MgAlY6C2 (P4/mmm)

MgAlY6C2 was built from MgY3C (Pm-3m; itself a constructed crystal) by making a 1 + 1 superlattice of Mg and Al (001) planes (on the ordered crystal's own axes).

Method
Our DFT code relaxed the cell in r2SCAN, with our DFT code's soft PAW datasets, plane waves to 500 eV, Gaussian smearing of 0.1 eV. That geometry also served for the hybrid HSE06 (VASP). A copy was also relaxed with PBEsol (our DFT code) and the machine-learned potential MACE-MPA-0.

Computing times, on virtual CPUs of a shared AMD EPYC server
Method | k-points | One run
r2SCAN (our DFT code) | 7×7×3 | 27 s on 1 CPU
r2SCAN (GPAW) | 7×7×3 | not given
PBEsol (our DFT code) | 7×7×3 | 21 s on 1 CPU
r2SCAN+D3(BJ)-ATM (our DFT code) | 7×7×3 | 51 s on 1 CPU
HSE06 (VASP) | 8×8×4 | not given
MACE-MPA-0 | n/a | under 1 s on 1 CPU
One run is the wall time to compute the 10-atom cell from scratch, at fixed geometry with those k-points, plus any analysis of its bands, orbitals and charges, which differs between methods. HSE06 (VASP) takes its exact exchange from every second k-point along each axis.

The formation energy's elemental references include diamond-cubic C. HSE06 tends to make a metal's bands too wide and its moments too large, so a GGA is often nearer to measurement. The density of states is a broadened average over interpolated bands, and can be 20% or more from the value at the Fermi level itself.

Structure
data_MgAlY6C2
_symmetry_space_group_name_H-M 'P4/mmm'
_symmetry_Int_Tables_number 123
_cell_length_a 4.923
_cell_length_b 4.923
_cell_length_c 9.958
_cell_angle_alpha 90
_cell_angle_beta 90
_cell_angle_gamma 90
loop_
_atom_site_label
_atom_site_fract_x
_atom_site_fract_y
_atom_site_fract_z
C1 0.5 0.5 0.247
Al1 0 0 0
Mg1 0 0 0.5
Y1 0 0.5 0.2406
Y2 0.5 0.5 0
Y3 0.5 0.5 0.5

Properties
Property | r2SCAN | HSE06 | PBEsol | MACE-MPA-0
Formation energy (eV/atom) | −0.457 | n/a | −0.342 | −0.348
Volume per atom (Å³) | 24.14 | n/a | 23.33 | 23.74
Bulk modulus (GPa) | n/a | n/a | 76 | 71
Density of states within 0.4 eV of E_F (states/eV per atom) | 0.63 | 0.44 | 0.76 | n/a
Shear modulus (GPa) | n/a | n/a | 53 | 49
Debye temperature from elasticity (K) | n/a | n/a | 402 | 387

It has no band gap in r2SCAN, and the states at the Fermi level are mainly Y d. It has none in HSE06 either.

Stability
At 0 K, PBEsol finds no imaginary vibration at the zone centre.